Relaxed point defects in CaPd5 (P6/mmm)

Each is one defect in a periodic cell, named by the atoms that it adds and removes. Nearby atoms may have rearranged, and its site needn't be the most stable one. Unless it was free, the lattice is the bulk crystal's, which may come from another functional.

One Ca vacancy (Ca7Pd40), relaxed in r2SCAN:
47
Lattice="-2.6489 4.5881 -8.8343 2.6489 -4.5881 -8.8343 -5.2979 -9.1762 0" pbc="T T T"
Pd -3.969 -6.877 -15.446
Pd -1.329 -2.299 -15.446
Pd -5.288 -6.112 -13.251
Ca -2.649 -4.588 -13.251
Pd -0.01 -3.064 -13.251
Ca 0 0 -13.289
Pd -2.642 -7.643 -13.237
Pd -2.656 -1.533 -13.237
Pd -5.292 -4.587 -11.057
Pd -0.006 -4.589 -11.057
Pd 1.319 -2.285 -11.059
Pd -1.319 2.285 -11.059
Pd -2.649 -9.179 -11.023
Pd -3.976 -6.881 -11.023
Pd -1.32 -6.88 -11.024
Pd -3.978 -2.297 -11.024
Pd -1.322 -2.296 -11.023
Pd -2.649 0.003 -11.023
Pd -2.648 -10.79 -8.834
Pd -2.647 -7.646 -8.834
Pd -5.371 -6.075 -8.834
Pd 0.072 -6.076 -8.834
Ca -2.649 -4.588 -8.834
Pd -5.37 -3.1 -8.834
Pd 0.073 -3.102 -8.834
Pd -2.651 -1.531 -8.834
Ca 0 0 -8.834
Pd -2.65 1.614 -8.834
Pd -2.649 -9.179 -6.645
Pd -3.976 -6.881 -6.645
Pd -1.32 -6.88 -6.645
Pd -5.292 -4.587 -6.612
Pd -0.006 -4.589 -6.612
Pd -3.978 -2.297 -6.645
Pd -1.322 -2.296 -6.645
Pd 1.319 -2.285 -6.61
Pd -2.649 0.003 -6.645
Pd -1.319 2.285 -6.61
Pd -2.642 -7.643 -4.432
Pd -5.288 -6.112 -4.417
Ca -2.649 -4.588 -4.417
Pd -0.01 -3.064 -4.417
Pd -2.656 -1.533 -4.432
Ca 0 0 -4.38
Pd -3.969 -6.877 -2.223
Pd -1.329 -2.299 -2.223
Ca -2.649 -4.588 0

One Pd vacancy (Ca8Pd39), relaxed in r2SCAN:
47
Lattice="-2.6489 4.5881 -8.8343 2.6489 -4.5881 -8.8343 -5.2979 -9.1762 0" pbc="T T T"
Pd -3.993 -6.878 -15.533
Pd -1.317 -2.296 -15.451
Pd -2.668 -7.658 -13.251
Pd -5.302 -6.12 -13.298
Ca -2.647 -4.587 -13.269
Pd -2.642 -1.526 -13.251
Ca 0 0 -13.251
Pd 0.025 -3.044 -13.23
Pd -6.618 -6.88 -11.054
Pd -3.979 -6.888 -11.054
Pd -1.318 -6.905 -11.052
Pd -5.306 -4.59 -11.054
Pd -3.99 -2.277 -11.052
Pd -2.647 0.007 -11.052
Pd -3.959 -11.462 -10.955
Pd -2.655 -9.195 -10.97
Pd 0.007 -4.591 -11.038
Pd -1.324 -2.287 -11.038
Ca -2.651 -13.671 -8.834
Ca -5.218 -9.224 -8.834
Ca -0.091 -9.229 -8.834
Pd -2.658 -7.576 -8.834
Pd -5.31 -6.124 -8.834
Pd 0.013 -6.141 -8.834
Ca -2.65 -4.589 -8.834
Pd -5.241 -3.102 -8.834
Pd -0.063 -3.095 -8.834
Pd -2.663 -1.506 -8.834
Pd -2.642 1.534 -8.834
Pd -3.959 -11.462 -6.714
Pd -2.655 -9.195 -6.699
Pd -6.618 -6.88 -6.615
Pd -3.979 -6.888 -6.614
Pd -1.318 -6.905 -6.617
Pd -5.306 -4.59 -6.614
Pd 0.007 -4.591 -6.631
Pd -3.99 -2.277 -6.617
Pd -1.324 -2.287 -6.631
Pd -2.647 0.007 -6.617
Pd -2.668 -7.658 -4.417
Pd -5.302 -6.12 -4.371
Ca -2.647 -4.587 -4.4
Pd 0.025 -3.044 -4.439
Pd -2.642 -1.526 -4.417
Ca 0 0 -4.417
Pd -1.317 -2.296 -2.218
Pd -3.993 -6.878 -2.136
